Relaxed structures: Fm-3m Ag(100) on Pm-3m ThRh3(100)

2 cells of Ag(100) on 1 of ThRh3(100), with [010] along [010]; the film is strained by +0.3% and +0.3% in the plane and −0.5% along its normal. The learned potential PET-MAD placed the film on the substrate, for up to three pairs of terminations. DFT then relaxed up to 6 Å on each side of the interface, with the rest of the substrate held and the rest of the film rigid, and the same atoms of each slab alone.

The interface (Ag12Rh9Th3), relaxed in r2SCAN+rVV10:
24
Lattice="4.0949 0 0 0 4.0949 0 0 0 35.84" pbc="T T F"
Th 0.003 4.094 6.858
Rh 2.05 2.041 7.038
Rh 0.001 2.049 8.9
Rh 2.049 4.091 8.9
Th 4.094 0 10.952
Rh 2.048 2.049 10.972
Rh 2.047 0.002 12.985
Rh 0 2.049 12.985
Rh 2.047 2.05 14.989
Th 0 0.002 15.052
Rh 2.047 0.003 17.003
Rh 0.001 2.051 17.003
Ag 0 0.004 18.939
Ag 2.048 2.052 18.921
Ag 2.048 0.005 20.942
Ag 0.001 2.053 20.942
Ag 0.001 0.006 22.959
Ag 2.048 2.053 22.966
Ag 2.049 0.006 24.988
Ag 0.001 2.054 24.988
Ag 4.092 0.004 27.027
Ag 2.045 2.052 27.027
Ag 2.044 0.006 29.025
Ag 4.092 2.053 29.025

The strained slab of Fm-3m Ag(100) alone (Ag12), relaxed in r2SCAN+rVV10:
12
Lattice="4.0949 0 0 0 4.0949 0 0 0 24" pbc="T T F"
Ag 0.001 0.01 6.965
Ag 2.049 2.058 6.965
Ag 2.049 0.01 8.967
Ag 0.002 2.057 8.967
Ag 0.003 0.01 10.984
Ag 2.05 2.057 10.984
Ag 2.051 0.009 13.014
Ag 0.004 2.057 13.014
Ag 0 0.008 15.053
Ag 2.047 2.055 15.053
Ag 2.047 0.009 17.051
Ag 4.094 2.057 17.051

The interface (Ag12Rh9Th3), relaxed in r2SCAN+rVV10:
24
Lattice="4.0949 0 0 0 4.0949 0 0 0 35.84" pbc="T T F"
Rh 4.09 2.045 6.685
Rh 2.05 4.077 6.683
Th 0.001 4.093 8.542
Rh 2.047 2.044 8.616
Rh 0.001 2.046 10.621
Rh 2.046 4.089 10.62
Rh 2.047 2.043 12.637
Th 0 4.091 12.662
Rh 0 2.043 14.713
Rh 2.048 4.091 14.713
Th 0.001 4.091 16.646
Rh 2.048 2.044 16.855
Ag 0.002 2.044 19.055
Ag 2.049 4.091 19.055
Ag 2.05 2.044 21.072
Ag 0.002 4.091 21.096
Ag 0.003 2.043 23.093
Ag 2.05 4.091 23.093
Ag 2.051 2.043 25.102
Ag 0.004 4.091 25.102
Ag 0 2.042 27.141
Ag 2.047 4.089 27.141
Ag 2.047 2.043 29.139
Ag 4.094 4.09 29.139
